Relaxed structures: Cmcm Ta3N5(001) on R-3 YI3(0001)

5 cells of Ta3N5(001) on 2 of YI3(0001), with [310] along [1-210]; the film is strained by +3.6% and −5.0% in the plane and +0.4% along its normal. The learned potential PET-MAD placed the film on the substrate, for up to three pairs of terminations. DFT then relaxed up to 6 Å on each side of the interface, with the rest of the substrate held and the rest of the film rigid, and the same atoms of each slab alone.

The interface (36 I, 125 N, 75 Ta and 12 Y atoms), relaxed in r2SCAN+rVV10:
248
Lattice="7.5077 0 0 0 13.0037 0 0 0 57.6" pbc="T T F"
I 6.333 2.163 6.521
I 2.461 4.402 6.523
I 6.213 6.431 6.526
I 2.579 8.665 6.521
I 6.215 10.904 6.523
I 2.459 12.933 6.526
Y 7.501 4.33 8.277
Y 3.748 6.497 8.283
Y 3.747 10.832 8.277
Y 7.502 12.999 8.283
I 1.173 2.166 10.031
I 5.04 4.397 10.033
I 1.287 6.433 10.034
I 4.927 8.668 10.031
I 1.286 10.899 10.033
I 5.041 12.934 10.034
I 2.575 0.005 13.484
I 6.215 2.228 13.484
I 2.471 4.269 13.484
I 6.329 6.507 13.484
I 2.461 8.73 13.484
I 6.225 10.771 13.484
Y 3.754 2.167 15.247
Y 0 4.335 15.229
Y 0 8.669 15.247
Y 3.754 10.836 15.229
I 1.283 2.233 16.992
I 5.046 4.274 16.992
I 1.178 6.496 16.992
I 5.037 8.735 16.992
I 1.293 10.776 16.992
I 4.932 12.998 16.992
I 2.38 8.536 20.332
I 6.339 10.918 20.347
I 2.535 0.125 20.398
I 6.239 2.211 20.449
I 2.522 4.326 20.428
I 6.101 6.542 20.406
Y 0.057 0.07 22.102
Y 7.426 8.67 22.058
Y 3.772 2.234 22.218
Y 3.642 6.489 22.197
I 4.886 8.801 23.739
I 1.324 10.82 23.698
I 5.065 12.957 23.819
I 1.304 2.1 23.947
I 1.161 6.679 23.93
I 4.815 4.418 24.036
N 0.225 12.539 26.643
N 4.732 2.121 26.651
N 1.743 4.71 26.654
N 6.244 7.304 26.665
N 3.223 9.919 26.66
Ta 5.915 0.447 26.784
Ta 2.931 3.054 26.804
Ta 7.449 5.663 26.8
Ta 4.436 8.265 26.779
Ta 1.406 10.86 26.778
N 6.343 4.288 27.212
N 3.326 6.894 27.187
N 0.292 9.507 27.21
N 4.818 12.095 27.243
N 1.83 1.7 27.269
Ta 0.964 0.422 28.437
Ta 5.497 3.028 28.427
Ta 2.499 5.636 28.429
Ta 6.98 8.228 28.436
Ta 3.959 10.821 28.438
N 6.548 1.212 28.508
N 3.56 3.817 28.509
N 0.557 6.409 28.51
N 5.047 9.005 28.506
N 2.035 11.609 28.507
N 1.84 1.559 29.89
N 6.348 4.164 29.882
N 3.353 6.762 29.876
N 0.353 9.355 29.878
N 4.844 11.961 29.882
N 4.731 2.111 30.318
N 1.732 4.713 30.315
N 6.235 7.311 30.314
N 3.229 9.91 30.317
N 0.222 12.51 30.32
Ta 5.908 0.439 30.502
Ta 2.911 3.035 30.505
Ta 7.421 5.636 30.505
Ta 4.417 8.243 30.504
Ta 1.407 10.844 30.503
Ta 1.331 0.837 31.72
Ta 5.835 3.438 31.72
Ta 2.832 6.038 31.72
Ta 7.337 8.639 31.72
Ta 4.334 11.24 31.72
N 7.011 1.769 31.859
N 4.007 4.369 31.859
N 1.004 6.97 31.859
N 5.509 9.571 31.859
N 2.506 12.172 31.859
N 2.411 2.299 32.329
N 6.916 4.899 32.329
N 3.913 7.5 32.329
N 0.91 10.101 32.329
N 5.414 12.702 32.329
N 0.69 0.074 33.673
Ta 6.294 0.925 33.675
N 5.195 2.675 33.673
Ta 3.291 3.525 33.675
N 2.192 5.276 33.673
Ta 0.288 6.126 33.675
N 6.697 7.876 33.673
Ta 4.792 8.727 33.675
N 3.693 10.477 33.673
Ta 1.789 11.328 33.675
N 2.411 2.295 35.019
N 6.916 4.896 35.019
N 3.913 7.497 35.019
N 0.909 10.097 35.019
N 5.414 12.698 35.019
N 7.012 1.767 35.486
N 4.009 4.368 35.486
N 1.006 6.969 35.486
N 5.51 9.569 35.486
N 2.507 12.17 35.486
Ta 1.333 0.836 35.621
Ta 5.838 3.436 35.621
Ta 2.835 6.037 35.621
Ta 7.34 8.638 35.621
Ta 4.337 11.239 35.621
Ta 5.9 0.429 36.881
Ta 2.897 3.03 36.881
Ta 7.401 5.63 36.881
Ta 4.398 8.231 36.881
Ta 1.395 10.832 36.881
N 4.731 2.099 37.01
N 1.727 4.7 37.01
N 6.232 7.3 37.01
N 3.229 9.901 37.01
N 0.226 12.502 37.01
N 1.827 1.558 37.484
N 6.332 4.159 37.484
N 3.329 6.76 37.484
N 0.326 9.36 37.484
N 4.83 11.961 37.484
Ta 0.942 0.336 38.824
N 6.543 1.186 38.827
Ta 5.447 2.937 38.824
N 3.54 3.787 38.827
Ta 2.444 5.538 38.824
N 0.537 6.387 38.827
Ta 6.949 8.139 38.824
N 5.042 8.988 38.827
Ta 3.945 10.739 38.824
N 2.039 11.589 38.827
N 1.82 1.567 40.17
N 6.325 4.168 40.17
N 3.322 6.769 40.17
N 0.319 9.369 40.17
N 4.823 11.97 40.17
N 4.732 2.101 40.647
N 1.729 4.702 40.647
N 6.234 7.303 40.647
N 3.231 9.903 40.647
N 0.228 12.504 40.647
Ta 5.902 0.426 40.778
Ta 2.899 3.027 40.778
Ta 7.404 5.628 40.778
Ta 4.401 8.228 40.778
Ta 1.398 10.829 40.778
Ta 1.331 0.837 42.031
Ta 5.835 3.438 42.031
Ta 2.832 6.038 42.031
Ta 7.337 8.639 42.031
Ta 4.334 11.24 42.031
N 7.011 1.769 42.17
N 4.007 4.369 42.17
N 1.004 6.97 42.17
N 5.509 9.571 42.17
N 2.506 12.172 42.17
N 2.411 2.299 42.64
N 6.916 4.899 42.64
N 3.913 7.5 42.64
N 0.91 10.101 42.64
N 5.414 12.702 42.64
N 0.69 0.074 43.984
Ta 6.294 0.925 43.985
N 5.195 2.675 43.984
Ta 3.291 3.525 43.985
N 2.192 5.276 43.984
Ta 0.288 6.126 43.985
N 6.697 7.876 43.984
Ta 4.792 8.727 43.985
N 3.693 10.477 43.984
Ta 1.789 11.328 43.985
N 2.411 2.295 45.33
N 6.916 4.896 45.33
N 3.913 7.497 45.33
N 0.909 10.097 45.33
N 5.414 12.698 45.33
N 7.012 1.767 45.796
N 4.009 4.368 45.796
N 1.006 6.969 45.796
N 5.51 9.569 45.796
N 2.507 12.17 45.796
Ta 1.333 0.836 45.931
Ta 5.838 3.436 45.931
Ta 2.835 6.037 45.931
Ta 7.34 8.638 45.931
Ta 4.337 11.239 45.931
Ta 5.905 0.429 47.17
Ta 2.902 3.03 47.17
Ta 7.407 5.63 47.17
Ta 4.404 8.231 47.17
Ta 1.4 10.832 47.17
N 4.743 2.116 47.347
N 1.74 4.717 47.347
N 6.245 7.318 47.347
N 3.242 9.918 47.347
N 0.239 12.519 47.347
N 1.847 1.552 47.772
N 6.352 4.152 47.772
N 3.349 6.753 47.772
N 0.346 9.354 47.772
N 4.85 11.954 47.772
N 6.567 1.223 49.156
N 3.564 3.824 49.156
N 0.561 6.424 49.156
N 5.066 9.025 49.156
N 2.063 11.626 49.156
Ta 0.983 0.427 49.252
Ta 5.488 3.027 49.252
Ta 2.485 5.628 49.252
Ta 6.989 8.229 49.252
Ta 3.986 10.83 49.252
N 1.846 1.728 50.381
N 6.351 4.329 50.381
N 3.348 6.93 50.381
N 0.345 9.53 50.381
N 4.849 12.131 50.381
Ta 5.942 0.479 50.863
Ta 2.939 3.079 50.863
Ta 7.444 5.68 50.863
Ta 4.441 8.281 50.863
Ta 1.438 10.882 50.863
N 4.751 2.131 51.085
N 1.748 4.732 51.085
N 6.252 7.332 51.085
N 3.249 9.933 51.085
N 0.246 12.534 51.085

The strained slab of Cmcm Ta3N5(001) alone (125 N and 75 Ta atoms), relaxed in r2SCAN+rVV10:
200
Lattice="7.5077 0 0 0 13.0037 0 0 0 38.4" pbc="T T F"
N 4.74 2.14 6.989
N 1.736 4.74 6.989
N 6.241 7.341 6.989
N 3.238 9.942 6.989
N 0.235 12.543 6.988
Ta 5.934 0.485 7.16
Ta 2.931 3.085 7.16
Ta 7.435 5.686 7.16
Ta 4.432 8.287 7.16
Ta 1.429 10.888 7.16
N 1.822 1.727 7.603
N 6.326 4.327 7.602
N 3.323 6.928 7.603
N 0.32 9.529 7.603
N 4.825 12.129 7.603
Ta 0.985 0.456 8.792
Ta 5.49 3.057 8.792
Ta 2.487 5.657 8.792
Ta 6.991 8.258 8.792
Ta 3.988 10.859 8.792
N 6.551 1.224 8.867
N 3.548 3.825 8.867
N 0.544 6.426 8.867
N 5.049 9.026 8.867
N 2.046 11.627 8.867
N 1.844 1.57 10.253
N 6.349 4.171 10.253
N 3.345 6.772 10.253
N 0.342 9.373 10.253
N 4.847 11.973 10.253
N 4.729 2.122 10.684
N 1.725 4.722 10.684
N 6.23 7.323 10.684
N 3.227 9.924 10.684
N 0.224 12.525 10.684
Ta 5.913 0.451 10.875
Ta 2.91 3.052 10.874
Ta 7.415 5.652 10.874
Ta 4.412 8.253 10.874
Ta 1.409 10.854 10.874
Ta 1.327 0.848 12.09
Ta 5.832 3.449 12.09
Ta 2.829 6.05 12.09
Ta 7.333 8.65 12.09
Ta 4.33 11.251 12.09
N 7.007 1.78 12.229
N 4.004 4.381 12.229
N 1.001 6.981 12.229
N 5.505 9.582 12.229
N 2.502 12.183 12.229
N 2.408 2.31 12.699
N 6.912 4.911 12.699
N 3.909 7.512 12.699
N 0.906 10.112 12.699
N 5.411 12.713 12.699
N 0.687 0.085 14.043
Ta 6.29 0.936 14.044
N 5.191 2.686 14.043
Ta 3.287 3.537 14.044
N 2.188 5.287 14.043
Ta 0.284 6.138 14.044
N 6.693 7.888 14.043
Ta 4.789 8.738 14.044
N 3.69 10.488 14.043
Ta 1.786 11.339 14.044
N 2.407 2.307 15.389
N 6.912 4.907 15.389
N 3.909 7.508 15.389
N 0.906 10.109 15.389
N 5.411 12.71 15.389
N 7.008 1.778 15.856
N 4.005 4.379 15.856
N 1.002 6.98 15.856
N 5.507 9.581 15.856
N 2.503 12.181 15.856
Ta 1.33 0.847 15.991
Ta 5.834 3.448 15.991
Ta 2.831 6.048 15.991
Ta 7.336 8.649 15.991
Ta 4.333 11.25 15.991
Ta 5.896 0.44 17.251
Ta 2.893 3.041 17.251
Ta 7.398 5.642 17.251
Ta 4.395 8.243 17.251
Ta 1.392 10.843 17.251
N 4.727 2.11 17.38
N 1.724 4.711 17.38
N 6.228 7.312 17.38
N 3.225 9.912 17.38
N 0.222 12.513 17.38
N 1.824 1.569 17.854
N 6.328 4.17 17.854
N 3.325 6.771 17.854
N 0.322 9.372 17.854
N 4.827 11.972 17.854
Ta 0.939 0.348 19.194
N 6.54 1.197 19.197
Ta 5.443 2.948 19.194
N 3.537 3.798 19.197
Ta 2.44 5.549 19.194
N 0.534 6.399 19.197
Ta 6.945 8.15 19.194
N 5.038 8.999 19.197
Ta 3.942 10.751 19.194
N 2.035 11.6 19.197
N 1.817 1.578 20.54
N 6.321 4.179 20.54
N 3.318 6.78 20.54
N 0.315 9.381 20.54
N 4.82 11.981 20.54
N 4.729 2.112 21.017
N 1.726 4.713 21.017
N 6.23 7.314 21.017
N 3.227 9.915 21.017
N 0.224 12.515 21.017
Ta 5.899 0.438 21.148
Ta 2.896 3.038 21.148
Ta 7.4 5.639 21.148
Ta 4.397 8.24 21.148
Ta 1.394 10.84 21.148
Ta 1.327 0.848 22.4
Ta 5.832 3.449 22.4
Ta 2.829 6.05 22.4
Ta 7.333 8.65 22.4
Ta 4.33 11.251 22.4
N 7.007 1.78 22.54
N 4.004 4.381 22.54
N 1.001 6.981 22.54
N 5.505 9.582 22.54
N 2.502 12.183 22.54
N 2.408 2.31 23.01
N 6.912 4.911 23.01
N 3.909 7.512 23.01
N 0.906 10.112 23.01
N 5.411 12.713 23.01
N 0.687 0.085 24.354
Ta 6.29 0.936 24.355
N 5.191 2.686 24.354
Ta 3.287 3.537 24.355
N 2.188 5.287 24.354
Ta 0.284 6.138 24.355
N 6.693 7.888 24.354
Ta 4.789 8.738 24.355
N 3.69 10.488 24.354
Ta 1.786 11.339 24.355
N 2.407 2.307 25.699
N 6.912 4.907 25.699
N 3.909 7.508 25.699
N 0.906 10.109 25.699
N 5.411 12.71 25.699
N 7.008 1.778 26.166
N 4.005 4.379 26.166
N 1.002 6.98 26.166
N 5.507 9.581 26.166
N 2.503 12.181 26.166
Ta 1.33 0.847 26.301
Ta 5.834 3.448 26.301
Ta 2.831 6.048 26.301
Ta 7.336 8.649 26.301
Ta 4.333 11.25 26.301
Ta 5.901 0.44 27.54
Ta 2.898 3.041 27.54
Ta 7.403 5.642 27.54
Ta 4.4 8.242 27.54
Ta 1.397 10.843 27.54
N 4.74 2.128 27.717
N 1.737 4.728 27.717
N 6.241 7.329 27.717
N 3.238 9.93 27.717
N 0.235 12.531 27.717
N 1.844 1.563 28.141
N 6.348 4.164 28.141
N 3.345 6.764 28.141
N 0.342 9.365 28.141
N 4.847 11.966 28.141
N 6.564 1.234 29.526
N 3.561 3.835 29.526
N 0.557 6.436 29.526
N 5.062 9.036 29.526
N 2.059 11.637 29.526
Ta 0.98 0.438 29.622
Ta 5.484 3.039 29.622
Ta 2.481 5.64 29.622
Ta 6.986 8.24 29.622
Ta 3.983 10.841 29.622
N 1.843 1.74 30.751
N 6.347 4.34 30.751
N 3.344 6.941 30.751
N 0.341 9.542 30.751
N 4.846 12.143 30.751
Ta 5.939 0.49 31.233
Ta 2.936 3.091 31.233
Ta 7.44 5.691 31.233
Ta 4.437 8.292 31.233
Ta 1.434 10.893 31.233
N 4.747 2.142 31.455
N 1.744 4.743 31.455
N 6.249 7.344 31.455
N 3.245 9.944 31.455
N 0.242 12.545 31.455
